Relaxed structures from a DFT study of hexafluorobutadiene adsorbed on bare Rh(111)

They can include metastable forms and reference structures, such as a clean host or a free molecule. Learned potentials proposed many of the starting structures, and made any amorphous part.

A slab (C4F6Rh64), relaxed in rev-vdW-DF2 with the first 32 atoms held:
74
Lattice="10.7806 0 0 -5.3903 9.3363 0 0 0 27.1674" pbc="T T F"
Rh 0 1.556 5.031
Rh 2.696 1.556 5.031
Rh 5.39 1.556 5.031
Rh 8.086 1.556 5.031
Rh -1.347 3.89 5.031
Rh 1.347 3.89 5.031
Rh 4.043 3.89 5.031
Rh 6.737 3.89 5.031
Rh -2.696 6.224 5.031
Rh 0 6.224 5.031
Rh 2.696 6.224 5.031
Rh 5.39 6.224 5.031
Rh -4.043 8.559 5.031
Rh -1.347 8.559 5.031
Rh 1.347 8.559 5.031
Rh 4.043 8.559 5.031
Rh 1.347 0.778 7.232
Rh 4.043 0.778 7.232
Rh 6.737 0.778 7.232
Rh 9.433 0.778 7.232
Rh 0 3.112 7.232
Rh 2.696 3.112 7.232
Rh 5.39 3.112 7.232
Rh 8.086 3.112 7.232
Rh -1.347 5.447 7.232
Rh 1.347 5.447 7.232
Rh 4.043 5.447 7.232
Rh 6.738 5.447 7.232
Rh -2.696 7.78 7.232
Rh 0 7.78 7.232
Rh 2.696 7.78 7.232
Rh 5.39 7.78 7.232
Rh 8.07 0.001 9.401
Rh 1.339 2.337 9.397
Rh 4.037 2.332 9.391
Rh 6.734 2.337 9.399
Rh 9.423 2.345 9.398
Rh -2.691 4.678 9.41
Rh -0.018 4.678 9.404
Rh 2.675 4.668 9.406
Rh 5.394 4.672 9.397
Rh -4.034 7.002 9.406
Rh -1.351 7.002 9.41
Rh 1.33 7.002 9.403
Rh 4.035 7.004 9.4
Rh -5.389 9.334 9.404
Rh -2.69 9.331 9.396
Rh -0.012 9.329 9.402
Rh -0.02 1.549 11.547
Rh 2.691 1.571 11.546
Rh 5.377 1.558 11.559
Rh 8.072 1.559 11.561
Rh 1.368 3.884 11.566
Rh 4.047 3.895 11.553
Rh 6.726 3.89 11.567
Rh -2.714 6.232 11.648
Rh 2.689 6.232 11.559
Rh 5.375 6.222 11.56
Rh -4.085 8.577 11.556
Rh 1.333 8.56 11.562
Rh 4.019 8.561 11.559
Rh -1.342 3.877 11.66
Rh -0.001 6.222 11.657
Rh -1.372 8.573 11.672
C -0.853 4.332 13.59
C -0.719 5.844 13.585
C -2.024 6.592 13.585
C -1.891 8.105 13.592
F 0.396 3.785 13.939
F -3.141 8.648 13.94
F -1.72 3.809 14.499
F -2.929 6.161 14.547
F -1.027 8.626 14.506
F 0.185 6.274 14.55

A slab (C4F6Rh64), relaxed in vdW-DF2 with the first 32 atoms held:
74
Lattice="11.1738 0 0 -5.5869 9.6768 0 0 0 28.1583" pbc="T T F"
Rh 0 1.612 5.215
Rh 2.794 1.612 5.215
Rh 5.587 1.612 5.215
Rh 8.381 1.612 5.215
Rh -1.396 4.032 5.215
Rh 1.396 4.032 5.215
Rh 4.19 4.032 5.215
Rh 6.983 4.032 5.215
Rh -2.794 6.451 5.215
Rh 0 6.451 5.215
Rh 2.794 6.451 5.215
Rh 5.587 6.451 5.215
Rh -4.19 8.871 5.215
Rh -1.396 8.871 5.215
Rh 1.396 8.871 5.215
Rh 4.19 8.871 5.215
Rh 1.396 0.806 7.495
Rh 4.19 0.806 7.495
Rh 6.983 0.806 7.495
Rh 9.777 0.806 7.495
Rh 0 3.226 7.495
Rh 2.794 3.226 7.495
Rh 5.587 3.226 7.495
Rh 8.381 3.226 7.495
Rh -1.396 5.645 7.495
Rh 1.396 5.645 7.495
Rh 4.19 5.645 7.495
Rh 6.983 5.645 7.495
Rh -2.794 8.064 7.495
Rh 0 8.064 7.495
Rh 2.794 8.064 7.495
Rh 5.587 8.064 7.495
Rh 8.363 0 9.739
Rh 1.387 2.421 9.734
Rh 4.186 2.416 9.727
Rh 6.982 2.422 9.737
Rh 9.766 2.434 9.74
Rh -0.022 4.849 9.743
Rh 2.773 4.84 9.742
Rh 5.594 4.844 9.734
Rh -4.177 7.255 9.743
Rh 1.375 7.256 9.746
Rh 4.182 7.26 9.738
Rh -5.586 9.674 9.741
Rh -2.785 9.667 9.734
Rh -0.015 9.666 9.743
Rh -2.787 4.849 9.75
Rh -1.4 7.255 9.753
Rh -0.022 1.607 11.964
Rh 2.791 1.627 11.962
Rh 5.571 1.612 11.978
Rh 8.366 1.619 11.981
Rh 1.43 4.021 11.974
Rh 4.198 4.038 11.97
Rh 6.97 4.033 11.988
Rh 5.574 6.45 11.979
Rh 2.786 6.458 11.978
Rh -4.242 8.893 11.964
Rh 1.379 8.87 11.982
Rh 4.162 8.874 11.978
Rh -1.393 4.018 12.116
Rh 0.005 6.443 12.11
Rh -2.818 6.465 12.1
Rh -1.42 8.888 12.133
C -0.928 4.534 14.079
C -0.777 6.05 14.071
C -2.063 6.838 14.07
C -1.913 8.356 14.084
F 0.319 3.956 14.457
F -3.163 8.93 14.46
F -1.835 4.021 14.991
F -1.011 8.864 15.005
F -2.994 6.415 15.052
F 0.152 6.471 15.059
